Relaxed surfaces of Be2W3O8 (P63mc)

Miller indices refer to the conventional cell with roughly a = 5.7 Å, c = 9.2 Å. A slab's termination, or an adsorbate's site, needn't be the most stable one. Unless it was free, the lattice is the bulk crystal's, which may come from another functional.

A (0001) slab (8 Be, 32 O and 12 W atoms), relaxed in r2SCAN with the first 24 atoms held:
52
Lattice="5.7232 0 0 -2.8616 4.9564 0 0 0 32.5941" pbc="T T F"
O 0 0 12.632
O 2.862 0.109 12.654
O 1.525 2.424 12.654
O 4.198 2.424 12.654
W 0 1.826 13.778
W -1.28 4.043 13.778
W 1.28 4.043 13.778
O 1.244 0.718 14.931
O 4.479 0.718 14.931
O 2.862 3.52 14.931
O 0 3.304 15.232
Be 0 0 15.75
Be 0 3.304 16.844
O 0 0 17.369
O -1.336 2.533 17.392
O 1.336 2.533 17.392
O 0 4.847 17.392
W 1.581 0.913 18.515
W 4.142 0.913 18.515
W 2.862 3.13 18.515
O 0 1.436 19.669
O -1.618 4.238 19.669
O 1.618 4.238 19.669
O 2.862 1.652 19.969
Be 0 3.304 7.7
O -1.335 2.534 7.876
O 1.335 2.534 7.876
O 0 4.846 7.876
O 0 0 8.016
W 1.567 0.904 9.041
W 4.157 0.904 9.041
W 2.862 3.147 9.041
O 0 1.449 10.204
O -1.607 4.232 10.204
O 1.607 4.232 10.204
O 2.862 1.652 10.489
Be 0 0 11.025
Be 2.862 1.652 12.104
Be 0 0 20.5
Be 2.862 1.652 21.582
O 0 0 22.112
O 2.862 0.117 22.125
O 1.532 2.42 22.125
O 4.191 2.42 22.125
W 0 1.849 23.241
W -1.261 4.032 23.241
W 1.261 4.032 23.241
O 1.248 0.721 24.43
O 4.475 0.721 24.43
O 2.862 3.515 24.43
O 0 3.304 24.662
Be 0 0 25.001

A (11-20) slab (16 Be, 64 O and 24 W atoms), relaxed in r2SCAN:
104
Lattice="9.4743 0 0 0 9.9128 0 0 0 26.375" pbc="T T F"
O 1.279 2.428 7.441
O 6.016 7.485 7.441
O 3.763 0.887 7.726
O 8.5 9.025 7.726
Be 9.239 0.011 8.761
W 2.512 1.747 8.835
W 7.249 8.165 8.835
Be 4.502 9.902 8.761
W 0.366 3.108 8.936
O 3.807 3.343 8.859
O 5.969 4.921 8.881
O 1.231 4.992 8.881
O 8.544 6.57 8.859
W 5.104 6.804 8.936
O 1.356 0.068 9.027
O 8.556 1.626 9.05
O 3.819 8.287 9.05
O 6.093 9.845 9.027
Be 5.32 3.527 9.153
Be 0.583 6.386 9.153
W 2.447 4.006 10.137
W 7.184 5.907 10.137
O 3.572 0.647 10.169
O 6.079 2.58 10.16
O 1.341 7.333 10.16
O 8.31 9.266 10.169
W 7.204 0.915 10.432
O 8.471 4.169 10.406
O 3.734 5.744 10.406
W 2.467 8.998 10.432
O 1.3 2.365 10.553
O 6.037 7.547 10.553
W 7.191 3.131 11.739
O 3.556 3.553 11.727
O 1.3 4.949 11.747
O 6.038 4.964 11.747
O 8.293 6.36 11.727
W 2.454 6.782 11.739
O 1.306 0.072 11.772
Be 0.754 1.585 11.843
O 8.63 1.651 11.802
Be 9.163 4.947 11.756
Be 4.426 4.966 11.756
O 3.892 8.261 11.802
Be 5.491 8.328 11.843
O 6.043 9.841 11.772
W 7.154 0.939 13.017
O 8.327 4.243 12.961
O 3.59 5.67 12.961
W 2.417 8.974 13.017
O 1.292 2.396 13.156
O 6.029 2.561 13.219
O 1.292 7.352 13.219
O 6.029 7.517 13.156
O 3.59 0.713 13.414
W 2.417 4.017 13.358
W 7.154 5.896 13.358
O 8.327 9.199 13.414
Be 5.491 3.372 14.532
Be 0.754 6.541 14.532
Be 4.426 0.01 14.619
O 6.038 0.008 14.628
O 8.293 1.404 14.648
W 2.454 1.826 14.636
O 3.892 3.305 14.573
O 6.043 4.884 14.603
O 1.306 5.029 14.603
O 8.63 6.608 14.573
W 7.191 8.087 14.636
O 3.556 8.509 14.648
O 1.3 9.905 14.628
Be 9.163 9.903 14.619
O 6.037 2.591 15.822
O 1.3 7.322 15.822
W 2.467 4.041 15.943
W 7.204 5.871 15.943
O 3.734 0.788 15.969
O 8.471 9.125 15.969
W 7.184 0.95 16.238
O 1.341 2.377 16.215
O 8.31 4.309 16.206
O 3.572 5.604 16.206
O 6.079 7.536 16.215
W 2.447 8.963 16.238
Be 0.583 1.43 17.222
Be 5.32 8.483 17.222
O 3.819 3.33 17.325
O 6.093 4.888 17.348
O 1.356 5.025 17.348
O 8.556 6.582 17.325
W 5.104 1.848 17.439
W 0.366 8.065 17.439
O 1.231 0.035 17.494
O 8.544 1.613 17.516
W 7.249 3.209 17.54
W 2.512 6.704 17.54
O 3.807 8.299 17.516
O 5.969 9.878 17.494
Be 4.502 4.946 17.614
Be 9.239 4.967 17.614
O 8.5 4.069 18.649
O 3.763 5.844 18.649
O 6.016 2.528 18.934
O 1.279 7.384 18.934
